Relaxed structures from a DFT study of Re on Cu's site at the extrinsic stacking fault on (111) in Cu (Fm-3m)

They can include metastable forms and reference structures, such as a clean host or a free molecule. Learned potentials proposed many of the starting structures, and made any amorphous part.

A guest at one site (Cu155Re), relaxed in r2SCAN:
156
Lattice="7.5852 -4.3793 0 0 8.7586 0 0 0 26.8477" pbc="T T T"
Cu 5.057 -2.92 2.056
Cu 1.264 -0.73 2.054
Cu 3.792 -0.73 2.054
Cu 6.321 -0.73 2.055
Cu 0 1.46 2.054
Cu 2.528 1.46 2.059
Cu 5.056 1.46 2.054
Cu 1.264 3.649 2.054
Cu 3.792 3.649 2.054
Cu 6.321 3.65 2.055
Cu 0 5.839 2.056
Cu 2.528 5.839 2.055
Cu 6.322 -3.647 4.116
Cu 2.528 -1.459 4.118
Cu 5.054 -1.46 4.116
Cu 1.264 0.73 4.117
Cu 3.793 0.73 4.117
Cu 6.32 0.732 4.116
Cu 0 2.919 4.118
Cu 2.528 2.92 4.117
Cu 5.056 2.919 4.118
Cu 1.263 5.107 4.116
Cu 3.794 5.107 4.116
Cu 0.003 7.299 4.116
Cu 6.316 -2.187 6.18
Cu 0.001 0.001 6.176
Cu 2.528 -0.001 6.177
Cu 5.056 0.001 6.176
Cu 7.581 0.003 6.18
Cu 1.263 2.19 6.177
Cu 3.794 2.19 6.177
Cu 6.325 2.192 6.18
Cu 2.528 4.378 6.176
Cu 5.061 4.382 6.18
Cu 1.264 6.564 6.18
Cu 3.793 6.564 6.18
Cu 5.057 -2.92 8.249
Cu 7.58 -2.919 8.233
Cu 3.795 -0.735 8.233
Cu 6.319 -0.729 8.248
Cu 2.528 1.46 8.234
Cu 5.062 1.46 8.233
Cu 1.261 3.654 8.233
Cu 3.796 3.654 8.233
Cu 6.323 3.651 8.248
Cu 0 5.839 8.249
Cu 2.528 5.837 8.248
Cu 1.262 8.024 8.233
Cu 5.062 -1.463 10.314
Cu 7.584 -1.459 10.311
Cu 1.252 0.723 10.291
Cu 3.805 0.723 10.291
Cu 6.327 0.727 10.314
Cu 2.528 2.933 10.291
Cu 5.058 2.92 10.311
Cu 7.58 2.916 10.314
Cu 1.264 5.115 10.314
Cu 3.793 5.115 10.314
Cu 6.315 5.106 10.314
Cu 2.528 7.297 10.311
Cu 5.057 -2.92 12.387
Cu 7.56 -2.92 12.387
Cu 3.805 -0.752 12.387
Cu 6.321 -0.73 12.387
Re 2.528 1.46 12.387
Cu 5.082 1.46 12.387
Cu 6.321 3.649 12.387
Cu 1.252 3.671 12.387
Cu 3.805 3.671 12.387
Cu 0 5.839 12.387
Cu 2.528 5.839 12.387
Cu 1.252 8.007 12.387
Cu 6.315 -2.187 14.459
Cu 2.528 -0.014 14.482
Cu 5.058 -0.001 14.462
Cu 7.58 0.003 14.459
Cu 1.252 2.197 14.482
Cu 3.805 2.197 14.482
Cu 6.327 2.192 14.459
Cu 2.528 4.381 14.462
Cu 5.062 4.383 14.459
Cu 7.584 4.378 14.462
Cu 1.264 6.563 14.459
Cu 3.793 6.563 14.459
Cu 5.057 -2.92 16.524
Cu 7.58 -2.92 16.54
Cu 3.796 -0.735 16.54
Cu 6.323 -0.731 16.525
Cu 2.528 1.46 16.539
Cu 5.062 1.459 16.54
Cu 6.319 3.648 16.525
Cu 1.262 3.654 16.54
Cu 3.795 3.654 16.54
Cu 0 5.839 16.524
Cu 2.528 5.841 16.525
Cu 1.261 8.024 16.54
Cu 2.528 -1.459 18.597
Cu 5.061 -1.462 18.593
Cu 1.263 0.729 18.596
Cu 3.794 0.729 18.596
Cu 6.325 0.727 18.593
Cu 0.001 2.919 18.597
Cu 2.528 2.921 18.596
Cu 5.056 2.919 18.597
Cu 7.581 2.917 18.593
Cu 1.264 5.114 18.593
Cu 3.793 5.114 18.593
Cu 6.316 5.107 18.593
Cu 3.794 -2.187 20.657
Cu 6.322 -2.192 20.657
Cu 0 0 20.655
Cu 2.528 -0.001 20.656
Cu 5.056 0 20.655
Cu 1.264 2.19 20.656
Cu 3.793 2.19 20.656
Cu 6.32 2.187 20.657
Cu 0.003 4.38 20.657
Cu 2.528 4.379 20.655
Cu 5.054 4.38 20.657
Cu 1.263 6.571 20.657
Cu 5.057 -2.92 22.717
Cu 1.264 -0.73 22.719
Cu 3.792 -0.73 22.719
Cu 6.321 -0.73 22.718
Cu 0 1.46 22.719
Cu 2.528 1.46 22.714
Cu 5.056 1.46 22.719
Cu 1.264 3.649 22.719
Cu 3.792 3.649 22.719
Cu 6.321 3.649 22.718
Cu 0 5.839 22.717
Cu 2.528 5.839 22.718
Cu 6.321 -3.649 24.779
Cu 2.528 -1.458 24.782
Cu 5.056 -1.461 24.779
Cu 1.265 0.73 24.778
Cu 3.792 0.73 24.778
Cu 6.321 0.731 24.779
Cu 0.001 2.919 24.782
Cu 2.528 2.918 24.778
Cu 5.056 2.919 24.782
Cu 1.263 5.109 24.779
Cu 3.793 5.109 24.779
Cu 0.001 7.298 24.779
Cu 3.793 -2.19 26.841
Cu 6.321 -2.19 26.841
Cu 0.001 0.001 26.839
Cu 2.528 0.001 26.843
Cu 5.056 0.001 26.839
Cu 1.265 2.189 26.843
Cu 3.792 2.189 26.843
Cu 6.321 2.189 26.841
Cu 0.001 4.38 26.841
Cu 2.528 4.378 26.839
Cu 5.056 4.38 26.841
Cu 1.263 6.569 26.841

A guest at one site (Cu155Re), relaxed in r2SCAN:
156
Lattice="7.5852 -4.3793 0 0 8.7586 0 0 0 26.8477" pbc="T T T"
Cu 7.583 -2.918 2.052
Cu 3.791 -0.729 2.052
Cu 6.322 -0.729 2.053
Cu 2.53 1.461 2.052
Cu 5.057 1.458 2.053
Cu 7.584 1.461 2.053
Cu 1.264 3.647 2.052
Cu 3.791 3.65 2.053
Cu 6.323 3.651 2.052
Cu 2.53 5.84 2.053
Cu 5.057 5.838 2.053
Cu 1.264 8.027 2.052
Cu 6.319 -3.649 4.115
Cu 5.053 -1.457 4.109
Cu 7.584 -1.459 4.115
Cu 1.264 0.73 4.104
Cu 3.794 0.731 4.115
Cu 6.321 0.73 4.12
Cu 2.53 2.921 4.115
Cu 5.061 2.922 4.109
Cu 1.264 5.104 4.109
Cu 3.793 5.109 4.12
Cu 0 7.297 4.115
Cu 2.529 7.297 4.115
Cu 3.788 -2.186 6.183
Cu 6.312 -2.185 6.17
Cu -0.001 0 6.166
Cu 2.529 0 6.166
Cu 5.052 0.002 6.183
Cu 1.264 2.19 6.166
Cu 3.801 2.195 6.17
Cu 6.325 2.193 6.183
Cu 0.001 4.374 6.183
Cu 2.528 4.374 6.183
Cu 5.062 4.381 6.183
Cu 1.264 6.559 6.17
Cu 5.048 -2.912 8.243
Cu 7.573 -2.913 8.217
Cu 3.786 -0.726 8.249
Cu 6.31 -0.726 8.243
Cu 2.541 1.467 8.217
Cu 5.066 1.467 8.243
Cu 1.264 3.642 8.249
Cu 3.803 3.653 8.243
Cu 6.327 3.653 8.249
Cu 0.002 5.828 8.243
Cu 2.527 5.828 8.243
Cu 1.264 8.015 8.217
Cu 6.295 -3.634 10.319
Cu 5.041 -1.451 10.319
Cu 7.559 -1.445 10.319
Re 1.264 0.73 10.321
Cu 3.819 0.745 10.319
Cu 6.321 0.73 10.318
Cu 2.555 2.935 10.319
Cu 5.072 2.928 10.319
Cu 1.264 5.091 10.319
Cu 3.793 5.109 10.318
Cu 0 7.269 10.319
Cu 2.528 7.269 10.319
Cu 5.048 -2.912 12.394
Cu 7.573 -2.912 12.421
Cu 3.786 -0.726 12.388
Cu 6.31 -0.726 12.394
Cu 2.541 1.467 12.421
Cu 5.066 1.467 12.394
Cu 1.264 3.642 12.388
Cu 3.804 3.653 12.394
Cu 6.327 3.653 12.388
Cu 0.002 5.828 12.394
Cu 2.526 5.828 12.394
Cu 1.264 8.015 12.421
Cu 3.79 -2.187 14.459
Cu 6.313 -2.185 14.471
Cu 0 0 14.474
Cu 2.529 0 14.474
Cu 5.053 0.001 14.459
Cu 1.264 2.19 14.474
Cu 3.801 2.195 14.471
Cu 6.324 2.192 14.459
Cu 0.001 4.375 14.459
Cu 2.528 4.375 14.459
Cu 5.061 4.381 14.459
Cu 1.264 6.559 14.471
Cu 1.264 -0.731 16.533
Cu 3.795 -0.732 16.533
Cu 6.319 -0.726 16.532
Cu -0.001 1.46 16.533
Cu 2.529 1.46 16.533
Cu 5.061 1.459 16.532
Cu 7.583 1.456 16.532
Cu 6.318 3.648 16.533
Cu 1.264 3.653 16.533
Cu 3.794 3.653 16.532
Cu 2.531 5.836 16.532
Cu 5.052 5.839 16.532
Cu 6.32 -3.65 18.592
Cu 2.529 -1.461 18.592
Cu 5.058 -1.461 18.59
Cu 1.264 0.73 18.592
Cu 3.794 0.73 18.592
Cu 6.321 0.73 18.599
Cu 0 2.92 18.592
Cu 2.529 2.92 18.592
Cu 5.055 2.919 18.59
Cu 1.264 5.111 18.59
Cu 3.793 5.109 18.599
Cu -0.001 7.298 18.592
Cu 3.793 -2.188 20.654
Cu 6.321 -2.189 20.656
Cu 0 0 20.653
Cu 2.528 0 20.653
Cu 5.056 -0.001 20.654
Cu 1.264 2.189 20.653
Cu 3.793 2.19 20.656
Cu 6.32 2.191 20.654
Cu 0.001 4.379 20.654
Cu 2.527 4.379 20.654
Cu 5.057 4.378 20.654
Cu 1.264 6.569 20.656
Cu 1.264 -0.729 22.715
Cu 3.791 -0.729 22.715
Cu 6.322 -0.729 22.715
Cu 0.001 1.459 22.715
Cu 2.528 1.459 22.715
Cu 5.057 1.458 22.715
Cu 7.584 1.46 22.715
Cu 1.264 3.648 22.715
Cu 3.791 3.651 22.715
Cu 6.322 3.65 22.715
Cu 2.53 5.84 22.715
Cu 5.056 5.837 22.715
Cu 6.321 -3.65 24.778
Cu 2.529 -1.459 24.778
Cu 5.056 -1.459 24.772
Cu 1.264 0.73 24.778
Cu 3.792 0.729 24.778
Cu 6.321 0.73 24.78
Cu 0 2.92 24.778
Cu 2.528 2.92 24.778
Cu 5.057 2.92 24.772
Cu 1.264 5.109 24.772
Cu 3.793 5.109 24.78
Cu 0 7.299 24.778
Cu 3.794 -2.189 26.838
Cu 6.32 -2.189 26.837
Cu 0.001 0 26.839
Cu 2.528 0 26.839
Cu 5.057 -0.002 26.838
Cu 1.264 2.189 26.839
Cu 3.793 2.19 26.837
Cu 6.32 2.191 26.838
Cu 0.001 4.38 26.838
Cu 2.527 4.38 26.838
Cu 5.057 4.378 26.838
Cu 1.264 6.568 26.837

A guest at one site (Cu155Re), relaxed in r2SCAN:
156
Lattice="7.5852 -4.3793 0 0 8.7586 0 0 0 26.8477" pbc="T T T"
Cu 6.317 -0.728 2.046
Cu 2.528 1.46 2.044
Cu 6.325 3.652 2.046
Cu 2.528 5.835 2.046
Cu 5.057 -2.92 2.054
Cu 7.584 -2.918 2.052
Cu 3.792 -0.731 2.052
Cu 5.058 1.461 2.052
Cu 1.263 3.65 2.052
Cu 3.794 3.65 2.052
Cu 0 5.839 2.054
Cu 1.265 8.027 2.052
Cu 6.324 -3.648 4.117
Cu 5.054 -1.458 4.117
Cu 7.577 -1.455 4.109
Cu 1.264 0.73 4.106
Cu 3.793 0.73 4.106
Cu 6.318 0.732 4.117
Cu 2.528 2.92 4.106
Cu 5.065 2.925 4.109
Cu 1.264 5.106 4.117
Cu 3.793 5.106 4.117
Cu 0.003 7.301 4.117
Cu 2.528 7.289 4.109
Cu 6.313 -2.186 6.181
Cu 0 0 6.181
Cu 2.528 -0.015 6.158
Cu 5.057 0 6.181
Cu 7.578 0.005 6.181
Cu 1.251 2.197 6.158
Cu 3.806 2.197 6.158
Cu 6.329 2.193 6.181
Cu 2.528 4.379 6.181
Cu 5.064 4.384 6.181
Cu 1.264 6.56 6.181
Cu 3.793 6.56 6.181
Cu 5.057 -2.92 8.25
Re 2.528 1.46 8.25
Cu 0 5.839 8.25
Cu 7.559 -2.919 8.251
Cu 3.805 -0.753 8.251
Cu 6.32 -0.729 8.25
Cu 5.083 1.461 8.251
Cu 6.322 3.65 8.25
Cu 1.25 3.672 8.251
Cu 3.807 3.672 8.251
Cu 2.528 5.838 8.25
Cu 1.252 8.005 8.251
Cu 5.062 -1.464 10.325
Cu 7.584 -1.459 10.327
Cu 1.253 0.723 10.346
Cu 3.804 0.723 10.346
Cu 6.327 0.727 10.325
Cu 2.528 2.933 10.346
Cu 5.058 2.92 10.327
Cu 7.58 2.916 10.325
Cu 1.264 5.116 10.325
Cu 3.793 5.116 10.325
Cu 6.315 5.106 10.325
Cu 2.528 7.297 10.327
Cu 5.057 -2.92 12.389
Cu 7.58 -2.92 12.403
Cu 3.795 -0.734 12.403
Cu 6.32 -0.729 12.39
Cu 2.528 1.46 12.401
Cu 5.062 1.46 12.403
Cu 1.262 3.654 12.403
Cu 3.795 3.654 12.403
Cu 6.322 3.65 12.39
Cu 0 5.839 12.389
Cu 2.528 5.838 12.39
Cu 1.261 8.024 12.403
Cu 6.317 -2.187 14.462
Cu 0.001 0 14.465
Cu 2.528 -0.001 14.463
Cu 5.056 0 14.465
Cu 7.581 0.002 14.462
Cu 1.264 2.19 14.463
Cu 3.793 2.19 14.463
Cu 6.325 2.192 14.462
Cu 2.528 4.378 14.465
Cu 5.061 4.382 14.462
Cu 1.264 6.564 14.462
Cu 3.792 6.564 14.462
Cu 5.057 -2.92 16.533
Cu 1.264 -0.731 16.528
Cu 3.792 -0.731 16.528
Cu 6.321 -0.73 16.528
Cu -0.001 1.46 16.528
Cu 2.528 1.46 16.529
Cu 5.057 1.46 16.528
Cu 1.263 3.65 16.528
Cu 3.794 3.65 16.528
Cu 6.321 3.649 16.528
Cu 0 5.839 16.533
Cu 2.528 5.839 16.528
Cu 6.322 -3.65 18.59
Cu 2.528 -1.46 18.591
Cu 5.057 -1.459 18.59
Cu 1.264 0.73 18.588
Cu 3.793 0.73 18.588
Cu 6.32 0.729 18.59
Cu 0 2.92 18.591
Cu 2.528 2.92 18.588
Cu 5.057 2.92 18.591
Cu 1.265 5.109 18.59
Cu 3.792 5.109 18.59
Cu 0 7.3 18.59
Cu 3.794 -2.189 20.651
Cu 6.321 -2.191 20.651
Cu 0.001 0.001 20.652
Cu 2.528 0.001 20.65
Cu 5.055 0.001 20.652
Cu 1.265 2.189 20.65
Cu 3.792 2.189 20.65
Cu 6.321 2.188 20.651
Cu 0.001 4.38 20.651
Cu 2.528 4.378 20.652
Cu 5.056 4.38 20.651
Cu 1.263 6.569 20.651
Cu 5.057 -2.92 22.716
Cu 1.264 -0.73 22.714
Cu 3.792 -0.73 22.714
Cu 6.321 -0.73 22.709
Cu 0 1.46 22.714
Cu 2.528 1.46 22.713
Cu 5.056 1.46 22.714
Cu 1.264 3.649 22.714
Cu 3.792 3.649 22.714
Cu 6.321 3.649 22.709
Cu 0 5.839 22.716
Cu 2.528 5.839 22.709
Cu 2.528 -1.46 24.774
Cu 5.058 -1.459 24.775
Cu 1.265 0.73 24.775
Cu 3.792 0.73 24.775
Cu 6.321 0.728 24.775
Cu -0.001 2.92 24.774
Cu 2.528 2.918 24.775
Cu 5.057 2.92 24.774
Cu 7.584 2.92 24.775
Cu 1.266 5.11 24.775
Cu 3.791 5.11 24.775
Cu 6.321 5.108 24.775
Cu 3.794 -2.189 26.836
Cu 6.321 -2.191 26.836
Cu 0.002 0.001 26.836
Cu 2.528 -0.001 26.836
Cu 5.055 0.001 26.836
Cu 1.263 2.19 26.836
Cu 3.794 2.19 26.836
Cu 6.321 2.188 26.836
Cu 0.001 4.38 26.836
Cu 2.528 4.377 26.836
Cu 5.056 4.38 26.836
Cu 1.263 6.57 26.836

A guest at one site (Cu155Re), relaxed in r2SCAN:
156
Lattice="7.5852 -4.3793 0 0 8.7586 0 0 0 26.8477" pbc="T T T"
Cu 5.057 -2.92 2.059
Cu 7.558 -2.92 2.059
Cu 3.806 -0.753 2.059
Cu 6.321 -0.73 2.059
Re 2.528 1.46 2.059
Cu 5.084 1.46 2.059
Cu 6.321 3.649 2.059
Cu 1.251 3.673 2.059
Cu 3.806 3.673 2.059
Cu 0 5.839 2.059
Cu 2.528 5.839 2.059
Cu 1.251 8.005 2.059
Cu 2.528 -1.46 4.128
Cu 5.064 -1.465 4.13
Cu 6.329 0.726 4.13
Cu 0 2.92 4.128
Cu 5.057 2.92 4.128
Cu 7.578 2.915 4.13
Cu 1.264 5.118 4.13
Cu 3.793 5.118 4.13
Cu 6.313 5.105 4.13
Cu 1.251 0.722 4.15
Cu 3.806 0.722 4.15
Cu 2.528 2.935 4.15
Cu 3.793 -2.186 6.193
Cu 6.324 -2.192 6.193
Cu 2.528 0 6.203
Cu 5.065 -0.005 6.201
Cu 1.264 2.19 6.203
Cu 3.793 2.19 6.203
Cu 6.318 2.188 6.193
Cu 0.003 4.378 6.193
Cu 2.528 4.389 6.201
Cu 5.053 4.378 6.193
Cu 7.577 4.375 6.201
Cu 1.264 6.573 6.193
Cu 5.057 -2.92 8.255
Cu 7.584 -2.921 8.256
Cu 3.794 -0.73 8.256
Cu 6.325 -0.732 8.263
Cu 2.528 1.46 8.264
Cu 5.058 1.459 8.256
Cu 6.317 3.647 8.263
Cu 1.265 3.651 8.256
Cu 3.792 3.651 8.256
Cu 0 5.839 8.255
Cu 2.528 5.843 8.263
Cu 1.263 8.028 8.256
Cu 6.322 -3.648 10.325
Cu 2.528 -1.457 10.326
Cu 5.056 -1.46 10.325
Cu 1.263 0.729 10.325
Cu 3.794 0.729 10.325
Cu 6.32 0.731 10.325
Cu 0.002 2.918 10.326
Cu 2.528 2.921 10.325
Cu 5.055 2.918 10.326
Cu 1.264 5.108 10.325
Cu 3.793 5.108 10.325
Cu 0.001 7.299 10.325
Cu 5.057 -2.92 12.389
Cu 1.264 -0.729 12.392
Cu 3.793 -0.729 12.392
Cu 6.321 -0.73 12.39
Cu 0 1.459 12.392
Cu 2.528 1.46 12.386
Cu 5.057 1.459 12.392
Cu 1.265 3.65 12.392
Cu 3.792 3.65 12.392
Cu 6.321 3.649 12.39
Cu 0 5.839 12.389
Cu 2.528 5.839 12.39
Cu 3.794 -2.189 14.455
Cu 6.321 -2.191 14.455
Cu 0.001 0 14.457
Cu 2.528 0.001 14.455
Cu 5.056 0 14.457
Cu 1.265 2.189 14.455
Cu 3.792 2.189 14.455
Cu 6.321 2.188 14.455
Cu 0.001 4.38 14.455
Cu 2.528 4.379 14.457
Cu 5.056 4.38 14.455
Cu 1.263 6.569 14.455
Cu 5.057 -2.92 16.524
Cu 1.264 -0.73 16.523
Cu 3.793 -0.73 16.523
Cu 6.321 -0.73 16.518
Cu 0 1.46 16.523
Cu 2.528 1.46 16.522
Cu 5.057 1.46 16.523
Cu 1.264 3.649 16.523
Cu 3.792 3.649 16.523
Cu 6.321 3.649 16.518
Cu 0 5.839 16.524
Cu 2.528 5.839 16.518
Cu 2.528 -1.46 18.582
Cu 5.058 -1.459 18.582
Cu 1.265 0.73 18.583
Cu 3.792 0.73 18.583
Cu 6.321 0.728 18.582
Cu -0.001 2.92 18.582
Cu 2.528 2.919 18.583
Cu 5.057 2.92 18.582
Cu 7.584 2.92 18.582
Cu 1.266 5.11 18.582
Cu 3.791 5.11 18.582
Cu 6.321 5.108 18.582
Cu 3.794 -2.189 20.644
Cu 6.321 -2.191 20.644
Cu 0.002 0.001 20.643
Cu 2.528 -0.002 20.644
Cu 5.055 0.001 20.643
Cu 1.263 2.19 20.644
Cu 3.794 2.19 20.644
Cu 6.321 2.188 20.644
Cu 0.001 4.38 20.644
Cu 2.528 4.377 20.643
Cu 5.055 4.38 20.644
Cu 1.263 6.57 20.644
Cu 5.057 -2.92 22.709
Cu 7.584 -2.918 22.707
Cu 3.792 -0.731 22.707
Cu 6.317 -0.728 22.701
Cu 2.528 1.46 22.699
Cu 5.058 1.461 22.707
Cu 1.263 3.65 22.707
Cu 3.794 3.65 22.707
Cu 6.325 3.652 22.701
Cu 0 5.839 22.709
Cu 2.528 5.835 22.701
Cu 1.265 8.027 22.707
Cu 6.324 -3.648 24.772
Cu 5.054 -1.458 24.772
Cu 7.577 -1.455 24.764
Cu 1.264 0.73 24.762
Cu 3.793 0.73 24.762
Cu 6.318 0.732 24.772
Cu 2.528 2.92 24.762
Cu 5.065 2.924 24.764
Cu 1.264 5.105 24.772
Cu 3.793 5.105 24.772
Cu 0.003 7.301 24.772
Cu 2.528 7.289 24.764
Cu 6.313 -2.186 26.836
Cu 0 0 26.837
Cu 2.528 -0.015 26.815
Cu 5.057 0 26.837
Cu 7.578 0.005 26.836
Cu 1.251 2.197 26.815
Cu 3.806 2.197 26.815
Cu 6.329 2.194 26.836
Cu 2.528 4.38 26.837
Cu 5.064 4.384 26.836
Cu 1.264 6.56 26.836
Cu 3.793 6.56 26.836

A guest at one site (Cu155Re), relaxed in r2SCAN:
156
Lattice="7.5852 -4.3793 0 0 8.7586 0 0 0 26.8477" pbc="T T T"
Cu 5.057 -2.919 2.065
Cu 1.277 -0.738 2.087
Cu 3.801 -0.734 2.066
Cu 6.321 -0.721 2.066
Cu 0 1.475 2.087
Cu 2.528 1.46 2.065
Cu 5.049 1.455 2.066
Cu 3.785 3.645 2.066
Cu 6.308 3.642 2.087
Cu 1.265 3.658 2.066
Cu 0 5.839 2.065
Cu 2.536 5.834 2.066
Cu 6.321 -3.649 4.139
Cu 2.537 -1.465 4.137
Cu 5.06 -1.462 4.129
Cu 1.264 0.73 4.139
Cu 3.789 0.728 4.129
Cu 6.321 0.734 4.129
Cu 0 2.929 4.137
Cu 2.525 2.918 4.129
Cu 5.048 2.915 4.137
Cu 1.264 5.113 4.129
Cu 3.796 5.107 4.129
Cu 0 7.299 4.139
Cu 3.796 -2.192 6.2
Cu 6.322 -2.188 6.194
Cu 0 0 6.202
Cu 2.529 -0.001 6.194
Cu 5.057 0 6.192
Cu 1.264 2.191 6.194
Cu 3.789 2.187 6.2
Cu 6.32 2.189 6.194
Cu 0 4.384 6.2
Cu 2.528 4.379 6.192
Cu 5.056 4.378 6.194
Cu 1.266 6.569 6.194
Cu 5.059 -2.921 8.257
Cu 1.266 -0.731 8.257
Cu 3.792 -0.728 8.256
Cu 6.32 -0.731 8.256
Cu 0 1.461 8.257
Cu 2.526 1.459 8.257
Cu 5.058 1.459 8.256
Cu 1.265 3.649 8.256
Cu 6.32 3.649 8.257
Cu 3.793 3.651 8.256
Cu 0 5.842 8.257
Cu 2.527 5.839 8.256
Cu 6.322 -3.65 10.323
Cu 2.529 -1.46 10.323
Cu 5.055 -1.461 10.323
Cu 1.263 0.729 10.323
Cu 3.792 0.732 10.323
Cu 6.323 0.729 10.323
Cu 0 2.921 10.323
Cu 2.53 2.918 10.323
Cu 5.056 2.919 10.323
Cu 1.263 5.109 10.323
Cu 3.793 5.111 10.323
Cu 0 7.3 10.323
Cu 5.058 -2.92 12.388
Cu 1.264 -0.73 12.387
Cu 3.793 -0.728 12.388
Cu 6.319 -0.731 12.388
Cu 0 1.46 12.387
Cu 2.527 1.459 12.388
Cu 5.058 1.459 12.388
Cu 1.266 3.649 12.388
Cu 6.321 3.649 12.387
Cu 3.792 3.651 12.388
Cu 0 5.84 12.388
Cu 2.527 5.838 12.388
Cu 3.792 -2.19 14.449
Cu 3.793 2.19 14.449
Cu 0 4.379 14.449
Cu 6.321 -2.19 14.454
Cu 0 0 14.453
Cu 2.528 0 14.454
Cu 5.057 0 14.456
Cu 1.264 2.19 14.454
Cu 6.321 2.19 14.454
Cu 2.528 4.379 14.456
Cu 5.057 4.379 14.454
Cu 1.264 6.569 14.454
Cu 5.056 -2.919 16.519
Cu 1.263 -0.729 16.52
Cu 3.792 -0.732 16.519
Cu 6.322 -0.729 16.519
Cu 0 1.459 16.52
Cu 2.529 1.46 16.519
Cu 5.055 1.461 16.519
Cu 3.793 3.648 16.519
Cu 6.322 3.65 16.52
Cu 1.263 3.65 16.519
Cu 0 5.838 16.519
Cu 2.53 5.84 16.519
Cu 6.32 -3.649 18.58
Cu 2.526 -1.459 18.579
Cu 5.058 -1.459 18.58
Cu 1.266 0.731 18.58
Cu 3.792 0.728 18.58
Cu 6.32 0.731 18.58
Cu 0 2.917 18.579
Cu 2.527 2.92 18.58
Cu 5.059 2.921 18.579
Cu 1.265 5.11 18.58
Cu 3.793 5.108 18.58
Cu 0 7.297 18.58
Cu 3.789 -2.187 20.637
Cu 6.32 -2.189 20.644
Cu 0 0 20.635
Cu 2.529 0.001 20.644
Cu 5.057 0 20.645
Cu 1.266 2.19 20.644
Cu 3.796 2.192 20.637
Cu 6.321 2.188 20.644
Cu 0 4.375 20.637
Cu 2.528 4.379 20.645
Cu 5.056 4.38 20.644
Cu 1.264 6.568 20.644
Cu 5.048 -2.915 22.7
Cu 1.264 -0.73 22.698
Cu 3.789 -0.728 22.708
Cu 6.321 -0.734 22.708
Cu 0 1.46 22.698
Cu 2.537 1.465 22.7
Cu 5.06 1.462 22.708
Cu 1.264 3.646 22.708
Cu 6.321 3.649 22.698
Cu 3.796 3.651 22.708
Cu 0 5.83 22.7
Cu 2.525 5.841 22.708
Cu 6.308 -3.642 24.751
Cu 2.528 -1.46 24.773
Cu 5.049 -1.455 24.771
Cu 1.277 0.738 24.751
Cu 3.8 0.734 24.771
Cu 6.321 0.721 24.771
Cu 0 2.92 24.773
Cu 2.536 2.924 24.771
Cu 5.057 2.919 24.773
Cu 1.265 5.1 24.771
Cu 3.785 5.113 24.771
Cu 0 7.284 24.751
Cu 3.793 -2.19 26.842
Cu 6.308 -2.166 26.842
Re 0 0 26.843
Cu 2.555 0 26.842
Cu 5.057 0 26.842
Cu 1.278 2.213 26.842
Cu 3.792 2.19 26.842
Cu 6.307 2.166 26.842
Cu 0 4.379 26.842
Cu 2.528 4.379 26.842
Cu 5.03 4.379 26.842
Cu 1.278 6.546 26.842
